Relaxed surfaces of NbO2F (Cc)

Miller indices refer to the conventional cell with roughly a = 9.3 Å, b = 5.5 Å, c = 5.6 Å, beta = 124.9°. A slab's termination, or an adsorbate's site, needn't be the most stable one. Unless it was free, the lattice is the bulk crystal's, which may come from another functional.

A (11-1) slab (12 F, 12 Nb and 24 O atoms), relaxed in r2SCAN with the first 20 atoms held:
48
Lattice="5.452 0 0 -0.3375 11.0386 0 0 0 26.6008" pbc="T T F"
O 5.07 0.774 11.328
F 1.682 3.531 11.334
O 4.901 6.293 11.328
F 1.513 9.051 11.334
O 3.515 2.332 13.082
O 3.126 5.095 13.113
O 3.346 7.851 13.082
O 2.957 10.614 13.113
Nb 4.639 0.811 13.152
Nb 4.47 6.33 13.152
Nb 2.007 3.399 13.402
Nb 1.839 8.919 13.402
O 0.775 2.057 13.52
F 0.42 4.808 13.497
O 0.606 7.576 13.52
F 0.251 10.328 13.497
F 4.502 0.832 15.272
O 2.269 3.594 15.267
F 4.333 6.351 15.272
O 2.1 9.114 15.267
O 2.08 3.557 7.191
O 2.059 9.086 7.337
O 0.258 7.609 8.818
Nb 1.916 3.641 8.869
O 0.602 2.088 9.038
Nb 1.583 8.974 8.952
O 0.169 10.383 9.037
O 0.386 4.858 9.055
O 3.138 5.135 9.208
F 3.381 2.172 9.283
F 2.906 10.623 9.401
Nb 4.926 0.767 9.509
Nb 4.662 6.172 9.505
F 3.132 7.773 9.541
Nb 1.865 3.676 17.059
O 0.548 4.962 17.109
Nb 1.821 9.263 17.068
F 0.389 7.766 17.185
O 0.449 10.438 17.277
O 0.761 2.238 17.475
F 3.386 2.164 17.458
F 3.006 7.611 17.566
O 3.155 10.352 17.572
Nb 4.889 0.809 17.73
Nb 4.541 6.151 17.653
O 3.216 4.784 17.82
O 4.918 6.381 19.281
O 4.921 0.765 19.415

A (11-1) slab (6 F, 6 Nb and 12 O atoms), relaxed in r2SCAN with the first 8 atoms held:
24
Lattice="5.452 0 0 -0.1688 5.5193 0 0 0 24.8479" pbc="T T F"
O 5.07 0.774 11.328
F 1.682 3.531 11.334
O 3.515 2.332 13.082
O 3.126 5.095 13.113
Nb 4.639 0.811 13.152
Nb 2.007 3.399 13.402
O 0.775 2.057 13.52
F 0.42 4.808 13.497
O 2.408 3.429 7.322
F 4.383 0.889 7.415
Nb 2.053 3.543 8.994
O 0.621 4.934 9.014
Nb 4.907 0.673 9.169
O 0.65 2.166 9.205
O 3.361 4.882 9.569
F 3.382 2.109 9.652
F 4.522 0.926 15.491
O 2.203 3.564 15.508
Nb 4.875 0.773 17.339
Nb 1.975 3.666 17.256
O 0.586 5 17.335
O 0.66 2.216 17.743
F 3.404 2.24 17.78
O 3.339 5.022 17.858

A (110) slab (12 F, 12 Nb and 24 O atoms), relaxed in r2SCAN with the first 22 atoms held:
48
Lattice="5.5219 0 0 0.2869 9.5652 0 0 0 28.6989" pbc="T T F"
O 0.747 2.868 11.877
O 3.651 7.651 11.877
F 3.508 3.003 12.113
F 0.89 7.786 12.113
F 2.193 0.529 12.334
F 5.097 5.311 12.334
Nb 5.072 3.488 13.424
Nb 2.454 8.27 13.424
O 5.022 1.742 14.105
O 2.404 6.525 14.105
O 1.105 4.041 14.351
O 4.009 8.823 14.351
O 3.878 4.24 14.584
O 1.261 9.022 14.584
Nb 4.835 0.358 15.383
Nb 2.217 5.141 15.383
O 3.531 1.177 16.365
O 0.913 5.96 16.365
F 0.77 1.312 16.6
F 3.674 6.095 16.6
F 2.359 3.62 16.821
F 5.264 8.403 16.821
O 1.835 5.612 7.553
F 5.379 1.612 7.652
F 3.704 9.39 7.769
Nb 4.748 0.419 8.945
Nb 2.265 5.143 9.133
O 2.161 3.246 9.438
O 5.301 8.189 9.549
O 4.008 5.756 9.683
O 0.96 0.801 9.896
O 3.765 1.193 10.217
O 1.137 5.911 10.379
Nb 1.981 1.986 10.805
Nb 4.995 6.852 10.805
Nb 2.432 1.858 17.833
Nb 5.256 6.367 17.82
O 5.073 4.78 18.543
O 2.045 0.172 18.744
O 3.91 2.269 18.789
O 1.132 7.054 19.008
O 1.431 2.903 19.084
O 3.978 7.371 19.054
Nb 2.464 8.141 19.63
Nb 5.288 3.065 19.955
F 5.393 1.418 20.887
O 5.079 4.216 21.201
F 2.458 8.326 21.469

A (31-1) slab (8 F, 8 Nb and 16 O atoms), relaxed in r2SCAN with the first 12 atoms held:
32
Lattice="5.5219 0 0 0.1203 7.8767 0 0 0 25.9837" pbc="T T F"
O 2.238 2.982 11.328
Nb 2.051 1.117 11.59
Nb 2.288 4.805 11.763
F 2.313 6.925 11.906
O 3.842 4.731 12.839
O 0.747 1.231 12.863
F 3.508 1.208 13.134
O 1.094 4.762 13.144
O 5.142 6.913 14.052
Nb 4.955 5.048 14.315
Nb 5.072 0.859 14.487
F 5.097 2.979 14.63
O 4.197 4.59 7.399
F 4.324 1.431 7.515
O 5.163 6.865 8.698
Nb 4.694 4.942 8.984
Nb 4.936 0.758 9.14
F 5.169 3 9.422
O 1.111 0.846 10.002
O 3.199 5.182 10.015
O 3.75 0.753 10.477
F 0.668 5.166 10.523
O 3.523 5.102 15.527
O 0.828 0.804 15.746
O 3.729 0.908 15.842
F 0.627 5.062 15.911
Nb 2.322 1.217 17.073
O 2.022 3.09 17.1
Nb 2.539 4.943 17.128
F 1.932 6.824 17.253
O 3.732 4.949 18.334
O 2.742 0.897 18.69
